Relaxed point defects in GePt2Ni5 (Immm)

Each is one defect in a periodic cell, named by the atoms that it adds and removes. Nearby atoms may have rearranged, and its site needn't be the most stable one. Unless it was free, the lattice is the bulk crystal's, which may come from another functional.

One interstitial H atom (GeHNi5Pt2, net moment 2.9 μB), relaxed in r2SCAN with the lattice free:
9
Lattice="5.1546 0 0 -20.6183 0 7.3317 -33.5047 -2.6503 10.9975" pbc="T T T"
H -2.622 -0.012 2.058
Ni -7.777 -0.012 3.727
Pt -5.199 -0.012 3.676
Pt -18.086 -0.012 7.287
Ge -20.663 -0.012 7.354
Ni -24.529 -1.337 9.165
Ni -21.951 -1.337 9.165
Ni -34.838 -1.337 12.831
Ni -32.261 -1.337 12.831
